Relaxed surfaces of CuWO4 (P-1)

Miller indices refer to the conventional cell with roughly a = 4.7 Å, b = 5.8 Å, c = 4.9 Å, alpha = 91.7°, beta = 92.5°, gamma = 82.8°. A slab's termination, or an adsorbate's site, needn't be the most stable one. Unless it was free, the lattice is the bulk crystal's, which may come from another functional.

A (010) slab with H2O added as an adsorbate (16 Cu, 2 H, 65 O and 16 W atoms), relaxed in r2SCAN with the first 32 atoms held:
99
Lattice="-9.7479 0 0 4.3734 -9.4267 0 0 0 24.981" pbc="T T F"
O -2.569 -8.288 6.243
O 2.305 -8.288 6.243
O -5.477 -5.934 6.224
O -0.602 -5.934 6.224
O -7.193 -3.575 6.244
O -2.319 -3.575 6.244
O -5.226 -1.22 6.225
O -0.352 -1.22 6.225
Cu -4.039 -7.134 6.685
Cu 0.835 -7.134 6.685
Cu -3.789 -2.421 6.686
Cu 1.085 -2.421 6.686
W -6.319 -4.749 7.268
W -1.445 -4.749 7.267
W -6.069 -0.035 7.267
W -1.195 -0.035 7.268
O -2.999 -5.8 7.698
O 1.875 -5.801 7.699
O -7.623 -1.087 7.698
O -2.749 -1.087 7.698
O -5.045 -8.457 7.752
O -0.171 -8.457 7.752
O -4.795 -3.744 7.753
O 0.079 -3.744 7.753
O -5.425 -5.845 8.895
O -0.551 -5.845 8.895
O -5.175 -1.131 8.894
O -0.301 -1.131 8.895
O -2.571 -8.568 9.003
O 2.303 -8.569 9.003
O -7.195 -3.855 9.003
O -2.321 -3.855 9.004
W -3.896 -4.948 9.366
W 0.975 -4.938 9.369
W -8.518 -0.23 9.362
W -3.647 -0.228 9.368
Cu -1.641 -7.375 10.297
Cu 3.197 -7.392 10.299
Cu -6.274 -2.68 10.29
Cu -1.411 -2.678 10.298
O -3.156 -6.196 10.395
O 1.695 -6.188 10.402
O -7.796 -1.492 10.391
O -2.917 -1.474 10.401
O -4.936 -8.48 10.543
O -0.037 -8.457 10.543
O -4.677 -3.78 10.549
O 0.194 -3.765 10.553
O -2.626 -8.761 11.907
O -5.849 -6.453 11.943
O -5.536 -1.75 11.909
O -0.627 -1.716 11.881
O -0.956 -6.455 12.048
O 2.224 -8.719 12.071
O -2.509 -4.112 12.143
O -7.39 -4.04 12.114
Cu 0.977 -2.751 12.13
Cu -4.212 -7.589 12.156
Cu 0.677 -7.552 12.209
Cu -3.953 -2.856 12.199
W -6.272 -0.497 13.046
W -6.641 -5.306 13.129
W -1.383 -0.54 13.088
W -1.927 -5.418 13.198
O -2.937 -1.668 13.431
O -0.377 -9.049 13.533
O -3.428 -6.428 13.483
O 1.491 -6.356 13.516
O -5.235 -9.053 13.571
O -5.188 -4.298 13.604
O -7.813 -1.655 13.56
O -0.487 -4.374 13.911
O -2.937 -8.853 14.436
H -7.951 -3.437 14.536
O 2.091 -9.103 14.727
O -5.355 -1.652 14.726
O -0.471 -1.654 14.685
O -5.901 -6.264 14.825
O -7.711 -4.352 14.759
O -1.005 -6.649 14.942
O -2.818 -4.474 14.873
Cu -1.565 -3.098 15.174
W -3.751 -0.782 15.231
W -8.654 -0.605 15.248
W 0.514 -5.638 15.306
W -4.49 -5.143 15.481
Cu -1.745 -8.322 15.831
Cu 3.036 -7.759 15.813
O -5.229 -8.859 16.156
O 1.562 -6.721 16.249
O -2.872 -2 16.163
Cu -6.371 -2.249 16.272
O -0.053 -9.099 16.433
O -5.315 -3.889 16.431
H 0.727 -3.011 16.433
O -8.415 -2.235 16.363
O -0.043 -4.483 16.498
O -7.05 -0.46 16.467
O -3.889 -6.284 16.614

A (010) slab with H2O added as an adsorbate (16 Cu, 2 H, 65 O and 16 W atoms), relaxed in r2SCAN with the first 32 atoms held:
99
Lattice="-9.7479 0 0 4.3734 -9.4267 0 0 0 24.981" pbc="T T F"
O -2.569 -8.288 6.243
O 2.305 -8.288 6.243
O -5.477 -5.934 6.224
O -0.602 -5.934 6.224
O -7.193 -3.575 6.244
O -2.319 -3.575 6.244
O -5.226 -1.22 6.225
O -0.352 -1.22 6.225
Cu -4.039 -7.134 6.685
Cu 0.835 -7.134 6.685
Cu -3.789 -2.421 6.686
Cu 1.085 -2.421 6.686
W -6.319 -4.749 7.268
W -1.445 -4.749 7.267
W -6.069 -0.035 7.267
W -1.195 -0.035 7.268
O -2.999 -5.8 7.698
O 1.875 -5.801 7.699
O -7.623 -1.087 7.698
O -2.749 -1.087 7.698
O -5.045 -8.457 7.752
O -0.171 -8.457 7.752
O -4.795 -3.744 7.753
O 0.079 -3.744 7.753
O -5.425 -5.845 8.895
O -0.551 -5.845 8.895
O -5.175 -1.131 8.894
O -0.301 -1.131 8.895
O -2.571 -8.568 9.003
O 2.303 -8.569 9.003
O -7.195 -3.855 9.003
O -2.321 -3.855 9.004
W -3.898 -4.945 9.367
W 0.979 -4.949 9.365
W -8.521 -0.229 9.367
W -3.648 -0.229 9.367
Cu -1.662 -7.388 10.303
Cu 3.213 -7.398 10.304
Cu -6.283 -2.678 10.293
Cu -1.413 -2.681 10.287
O -3.168 -6.19 10.404
O 1.708 -6.196 10.399
O -7.793 -1.48 10.398
O -2.923 -1.48 10.396
O -4.925 -8.481 10.55
O -0.054 -8.478 10.549
O -4.672 -3.771 10.554
O 0.201 -3.775 10.55
O -5.802 -6.468 11.939
O -0.929 -6.448 11.938
O -0.685 -1.753 11.902
O -5.56 -1.747 11.918
O 2.169 -8.771 12.094
O -2.692 -8.738 12.076
O -7.312 -4.054 12.089
O -2.424 -4.028 12.099
Cu 0.679 -7.557 12.182
Cu -4.198 -7.549 12.196
Cu -3.948 -2.841 12.182
Cu 0.931 -2.845 12.159
W -6.583 -5.296 13.125
W -1.689 -5.271 13.133
W -6.333 -0.565 13.102
W -1.459 -0.603 13.11
O -7.915 -1.674 13.442
O -3.274 -6.352 13.493
O 1.604 -6.405 13.476
O -3.057 -1.671 13.478
O -5.319 -9.085 13.564
O -0.439 -9.102 13.579
O -5.054 -4.391 13.597
O -0.156 -4.403 13.621
O -5.663 -6.499 14.744
O -0.809 -6.523 14.719
O -5.458 -1.79 14.707
O -0.56 -1.802 14.651
O -2.873 -9.175 14.768
O 2.018 -9.199 14.806
O -7.481 -4.472 14.807
O -2.57 -4.403 14.822
W -4.148 -5.484 15.217
W 0.715 -5.541 15.228
W -8.814 -0.826 15.152
W -3.929 -0.803 15.213
Cu 3.067 -7.853 15.751
Cu -1.835 -7.837 15.779
Cu -6.447 -3.118 15.771
Cu -1.664 -3.237 16.092
O -5.276 -9.09 16.245
O -0.404 -9.031 16.242
O -3.283 -6.66 16.246
O 1.6 -6.727 16.227
O -7.962 -2.003 16.217
O -0.13 -4.442 16.344
O -4.996 -4.301 16.26
O -3.147 -1.979 16.289
H 0.132 -2.446 17.567
H -0.943 -1.331 17.595
O -0.823 -2.289 17.66

A (010) slab with NH3 added as an adsorbate (16 Cu, 3 H, 1 N, 64 O and 16 W atoms), relaxed in r2SCAN with the first 32 atoms held:
100
Lattice="-9.7479 0 0 4.3734 -9.4267 0 0 0 24.981" pbc="T T F"
O -2.569 -8.288 6.243
O 2.305 -8.288 6.243
O -5.477 -5.934 6.224
O -0.602 -5.934 6.224
O -7.193 -3.575 6.244
O -2.319 -3.575 6.244
O -5.226 -1.22 6.225
O -0.352 -1.22 6.225
Cu -4.039 -7.134 6.685
Cu 0.835 -7.134 6.685
Cu -3.789 -2.421 6.686
Cu 1.085 -2.421 6.686
W -6.319 -4.749 7.268
W -1.445 -4.749 7.267
W -6.069 -0.035 7.267
W -1.195 -0.035 7.268
O -2.999 -5.8 7.698
O 1.875 -5.801 7.699
O -7.623 -1.087 7.698
O -2.749 -1.087 7.698
O -5.045 -8.457 7.752
O -0.171 -8.457 7.752
O -4.795 -3.744 7.753
O 0.079 -3.744 7.753
O -5.425 -5.845 8.895
O -0.551 -5.845 8.895
O -5.175 -1.131 8.894
O -0.301 -1.131 8.895
O -2.571 -8.568 9.003
O 2.303 -8.569 9.003
O -7.195 -3.855 9.003
O -2.321 -3.855 9.004
W 0.981 -4.952 9.367
W -3.899 -4.939 9.369
W -8.52 -0.232 9.366
W -3.649 -0.229 9.365
Cu -1.669 -7.388 10.309
Cu 3.234 -7.381 10.276
Cu -6.294 -2.684 10.312
Cu -1.405 -2.685 10.272
O -3.167 -6.183 10.4
O 1.722 -6.198 10.394
O -7.795 -1.48 10.399
O -2.926 -1.482 10.395
O -4.919 -8.472 10.542
O -0.065 -8.482 10.548
O -4.677 -3.774 10.566
O 0.211 -3.787 10.562
O -0.648 -1.727 11.823
O -5.755 -6.443 11.942
O -5.592 -1.756 11.938
O 2.217 -8.724 12.034
O -0.947 -6.454 11.95
O -2.736 -8.764 12.127
O -2.431 -4.018 12.137
Cu -4.191 -7.551 12.198
Cu 0.662 -7.579 12.165
O -7.334 -4.116 12.153
Cu 0.947 -2.856 12.175
Cu -3.951 -2.818 12.17
W -1.434 -0.588 13.029
W -6.616 -5.391 13.162
W -1.726 -5.291 13.155
W -6.352 -0.575 13.151
O -3.023 -1.629 13.413
O 1.603 -6.482 13.478
O -3.293 -6.355 13.48
O -7.912 -1.755 13.514
O -5.283 -9.153 13.595
O -0.47 -9.07 13.577
O -0.173 -4.469 13.689
O -5.186 -4.308 13.801
O -0.57 -1.865 14.484
O -5.344 -1.766 14.635
O -5.664 -6.498 14.738
O 2.068 -9.193 14.759
O -0.858 -6.581 14.757
O -7.538 -4.591 14.848
O -2.882 -9.37 14.885
O -2.57 -4.449 14.886
Cu -6.316 -3.223 15.161
W -8.941 -0.932 15.245
W -3.845 -0.792 15.207
W 0.652 -5.617 15.282
W -4.107 -5.539 15.329
Cu 3.075 -7.816 15.717
Cu -1.846 -7.958 15.782
O -5.212 -8.946 16.118
Cu -1.536 -3.192 16.087
O 1.555 -6.818 16.241
O -7.673 -2.191 16.183
O -0.351 -9.069 16.252
O -3.262 -6.8 16.265
O -3.082 -1.971 16.277
O -4.849 -4.498 16.503
O -0.09 -4.514 16.457
H -8.15 -2.858 16.694
N -0.368 -1.871 16.958
H -0.956 -1.123 17.309
H 0.13 -2.219 17.775

A (010) slab with NH3 added as an adsorbate (16 Cu, 3 H, 1 N, 64 O and 16 W atoms), relaxed in r2SCAN with the first 32 atoms held:
100
Lattice="-9.7479 0 0 4.3734 -9.4267 0 0 0 24.981" pbc="T T F"
O -2.569 -8.288 6.243
O 2.305 -8.288 6.243
O -5.477 -5.934 6.224
O -0.602 -5.934 6.224
O -7.193 -3.575 6.244
O -2.319 -3.575 6.244
O -5.226 -1.22 6.225
O -0.352 -1.22 6.225
Cu -4.039 -7.134 6.685
Cu 0.835 -7.134 6.685
Cu -3.789 -2.421 6.686
Cu 1.085 -2.421 6.686
W -6.319 -4.749 7.268
W -1.445 -4.749 7.267
W -6.069 -0.035 7.267
W -1.195 -0.035 7.268
O -2.999 -5.8 7.698
O 1.875 -5.801 7.699
O -7.623 -1.087 7.698
O -2.749 -1.087 7.698
O -5.045 -8.457 7.752
O -0.171 -8.457 7.752
O -4.795 -3.744 7.753
O 0.079 -3.744 7.753
O -5.425 -5.845 8.895
O -0.551 -5.845 8.895
O -5.175 -1.131 8.894
O -0.301 -1.131 8.895
O -2.571 -8.568 9.003
O 2.303 -8.569 9.003
O -7.195 -3.855 9.003
O -2.321 -3.855 9.004
W -3.899 -4.942 9.367
W 0.977 -4.942 9.367
W -8.521 -0.232 9.367
W -3.644 -0.236 9.365
Cu -1.663 -7.395 10.287
Cu 3.214 -7.392 10.292
Cu -6.284 -2.673 10.302
Cu -1.41 -2.684 10.302
O -3.173 -6.194 10.397
O 1.704 -6.194 10.398
O -7.79 -1.475 10.404
O -2.914 -1.483 10.398
O -4.676 -3.764 10.549
O 0.199 -3.767 10.549
O -4.921 -8.484 10.554
O -0.049 -8.489 10.55
O -5.812 -6.46 11.915
O -0.937 -6.471 11.906
O -0.675 -1.754 11.936
O -5.548 -1.731 11.937
O 2.186 -8.77 12.093
O -2.671 -8.739 12.101
O -2.458 -4.065 12.101
O -7.317 -4.022 12.069
Cu -4.201 -7.555 12.183
Cu 0.681 -7.561 12.16
Cu -3.944 -2.844 12.182
Cu 0.929 -2.831 12.193
W -6.589 -5.278 13.096
W -1.713 -5.324 13.114
W -6.308 -0.555 13.135
W -1.456 -0.587 13.125
O 1.577 -6.387 13.439
O -3.313 -6.39 13.484
O -3.012 -1.698 13.476
O -7.891 -1.636 13.493
O -5.302 -9.104 13.598
O -0.399 -9.119 13.63
O -5.068 -4.387 13.575
O -0.203 -4.378 13.571
O -5.719 -6.503 14.695
O -0.814 -6.524 14.661
O -5.43 -1.812 14.718
O -0.53 -1.783 14.742
O 2.019 -9.192 14.81
O -2.813 -9.11 14.825
O -7.503 -4.461 14.761
O -2.608 -4.499 14.818
W -4.191 -5.519 15.212
W 0.684 -5.55 15.155
W -8.761 -0.762 15.215
W -3.905 -0.834 15.233
Cu -1.546 -3.144 15.727
Cu 3.056 -7.834 15.758
Cu -6.465 -3.124 15.763
Cu -1.909 -7.936 16.119
O 1.552 -6.717 16.209
O -0.144 -4.38 16.249
O -5.042 -4.32 16.241
O -3.017 -2.025 16.224
O -7.902 -1.94 16.249
O -5.242 -9.015 16.263
O -3.445 -6.701 16.303
O -0.371 -9.178 16.366
H -1.137 -5.982 17.552
N -1.169 -6.985 17.715
H -0.221 -7.314 17.87
H -1.735 -7.163 18.536

A (010) slab (16 Cu, 64 O and 16 W atoms), relaxed in r2SCAN with the first 32 atoms held:
96
Lattice="-9.7479 0 0 4.3734 -9.4267 0 0 0 24.981" pbc="T T F"
O -2.569 -8.288 6.243
O 2.305 -8.288 6.243
O -5.477 -5.934 6.224
O -0.602 -5.934 6.224
O -7.193 -3.575 6.244
O -2.319 -3.575 6.244
O -5.226 -1.22 6.225
O -0.352 -1.22 6.225
Cu -4.039 -7.134 6.685
Cu 0.835 -7.134 6.685
Cu -3.789 -2.421 6.686
Cu 1.085 -2.421 6.686
W -6.319 -4.749 7.268
W -1.445 -4.749 7.267
W -6.069 -0.035 7.267
W -1.195 -0.035 7.268
O -2.999 -5.8 7.698
O 1.875 -5.801 7.699
O -7.623 -1.087 7.698
O -2.749 -1.087 7.698
O -5.045 -8.457 7.752
O -0.171 -8.457 7.752
O -4.795 -3.744 7.753
O 0.079 -3.744 7.753
O -5.425 -5.845 8.895
O -0.551 -5.845 8.895
O -5.175 -1.131 8.894
O -0.301 -1.131 8.895
O -2.571 -8.568 9.003
O 2.303 -8.569 9.003
O -7.195 -3.855 9.003
O -2.321 -3.855 9.004
W -3.897 -4.945 9.366
W 0.977 -4.944 9.367
W -8.521 -0.231 9.366
W -3.647 -0.231 9.366
Cu -1.66 -7.392 10.295
Cu 3.212 -7.394 10.297
Cu -6.284 -2.679 10.296
Cu -1.411 -2.68 10.297
O -3.169 -6.193 10.398
O 1.705 -6.193 10.399
O -7.792 -1.48 10.399
O -2.919 -1.48 10.399
O -0.05 -8.482 10.55
O -4.924 -8.482 10.55
O -4.673 -3.768 10.55
O 0.201 -3.769 10.551
O -5.807 -6.463 11.928
O -0.933 -6.463 11.928
O -5.557 -1.749 11.928
O -0.683 -1.75 11.927
O -2.688 -8.752 12.08
O 2.186 -8.752 12.078
O -7.311 -4.038 12.078
O -2.437 -4.038 12.078
Cu -4.197 -7.552 12.183
Cu 0.678 -7.552 12.182
Cu -3.944 -2.838 12.181
Cu 0.928 -2.839 12.182
W -6.584 -5.287 13.111
W -1.709 -5.287 13.111
W -6.333 -0.574 13.112
W -1.459 -0.574 13.111
O -3.286 -6.376 13.475
O 1.588 -6.377 13.474
O -7.909 -1.663 13.475
O -3.035 -1.664 13.475
O -5.306 -9.1 13.583
O -0.432 -9.1 13.584
O -5.056 -4.387 13.583
O -0.182 -4.387 13.583
O -5.684 -6.488 14.725
O -0.811 -6.488 14.725
O -5.435 -1.774 14.726
O -0.561 -1.775 14.725
O -2.858 -9.145 14.779
O 2.016 -9.144 14.779
O -7.482 -4.431 14.778
O -2.607 -4.431 14.779
W -4.161 -5.483 15.21
W 0.712 -5.483 15.21
W -8.785 -0.77 15.211
W -3.911 -0.768 15.211
Cu -1.818 -7.811 15.792
Cu 3.058 -7.811 15.792
Cu -6.44 -3.097 15.792
Cu -1.567 -3.097 15.793
O -3.287 -6.656 16.235
O 1.588 -6.656 16.234
O -7.91 -1.943 16.235
O -3.036 -1.942 16.234
O -5.254 -9.012 16.254
O -0.38 -9.011 16.254
O -5.004 -4.298 16.253
O -0.13 -4.299 16.254
